Relaxed crystal structures

RuOF (Pmn21), relaxed in r2SCAN:
{"group": "Pmn2_1", "cell": {"a": 3.122, "b": 4.743, "c": 4.642}, "sites": [["Ru", "2a", 0, 0.2848, 0], ["O", "2a", 0, 0.5483, 0.3059], ["F", "2a", 0, 0.9435, 0.7092]]}

RuOF3 (Cc), relaxed in r2SCAN:
{"group": "Cc", "cell": {"a": 5.695, "b": 9.011, "c": 5.538, "beta": 120.48}, "sites": [["Ru", "4a", 0, 0.8874, 0], ["O", "4a", 0.8698, 0.9918, 0.1998], ["F", "4a", 0.6652, 0.7606, 0.8265], ["F", "4a", 0.3236, 0.9886, 0.1884], ["F", "4a", 0.152, 0.7605, 0.854]]}

RuO2F2 (Fdd2), relaxed in r2SCAN:
{"group": "Fdd2", "cell": {"a": 9.19, "b": 8.896, "c": 5.62}, "sites": [["Ru", "8a", 0, 0, 0], ["O", "16b", 0.1003, 0.1123, 0.2196], ["F", "16b", 0.0908, 0.1083, 0.7547]]}

RuOF3 (Cc), relaxed in r2SCAN:
{"group": "Cc", "cell": {"a": 5.776, "b": 9.75, "c": 5.445, "beta": 120.8}, "sites": [["Ru", "4a", 0, 0.877, 0], ["F", "4a", 0.8447, 0.9724, 0.2141], ["F", "4a", 0.6113, 0.7772, 0.7576], ["O", "4a", 0.3007, 0.9626, 0.1951], ["F", "4a", 0.0818, 0.7855, 0.7601]]}

RuOF3 (C2), relaxed in r2SCAN:
{"group": "C2", "cell": {"a": 9.332, "b": 4.973, "c": 5.532, "beta": 107.61}, "sites": [["Ru", "4c", 0.114, 0, 0.8021], ["O", "2a", 0, 0.1173, 0], ["O", "2b", 0, 0.1406, 0.5], ["F", "4c", 0.2461, 0.3279, 0.8803], ["F", "4c", 0.2501, 0.855, 0.6532], ["F", "4c", 0.0103, 0.6814, 0.7479]]}

RuOF2 (C2221), relaxed in r2SCAN:
{"group": "C222_1", "cell": {"a": 8.235, "b": 4.876, "c": 4.577}, "sites": [["Ru", "4a", 0.15, 0, 0], ["O", "4b", 0, 0.1479, 0.25], ["F", "8c", 0.1663, 0.6635, 0.2445]]}

RuNF2 (C2221), relaxed in r2SCAN:
{"group": "C222_1", "cell": {"a": 8.378, "b": 4.797, "c": 4.674}, "sites": [["Ru", "4a", 0.141, 0, 0], ["N", "4b", 0, 0.1257, 0.25], ["F", "8c", 0.1668, 0.6633, 0.2501]]}

RuOF3 (C2), relaxed in r2SCAN:
{"group": "C2", "cell": {"a": 9.434, "b": 4.944, "c": 5.577, "beta": 108.44}, "sites": [["Ru", "4c", 0.139, 0, 0.8213], ["F", "2a", 0, 0.1508, 0], ["F", "2b", 0, 0.1662, 0.5], ["O", "4c", 0.2434, 0.3258, 0.9029], ["F", "4c", 0.2468, 0.8706, 0.6254], ["F", "4c", 0.0095, 0.7079, 0.7491]]}

RuOF3 (Cc), relaxed in HSE06:
{"group": "Cc", "cell": {"a": 5.936, "b": 9.111, "c": 5.51, "beta": 121.32}, "sites": [["Ru", "4a", 0, 0.8869, 0], ["O", "4a", 0.8779, 0.9864, 0.2118], ["F", "4a", 0.6691, 0.7678, 0.8178], ["F", "4a", 0.314, 0.9814, 0.1988], ["F", "4a", 0.13, 0.7677, 0.8342]]}

RuSF3 (Cc), relaxed in r2SCAN:
{"group": "Cc", "cell": {"a": 6.171, "b": 10.346, "c": 5.759, "beta": 126.21}, "sites": [["Ru", "4a", 0, 0.8879, 0], ["S", "4a", 0.8257, 0.9378, 0.2399], ["F", "4a", 0.6648, 0.7848, 0.7574], ["F", "4a", 0.3369, 0.9578, 0.2651], ["F", "4a", 0.1043, 0.8132, 0.7761]]}
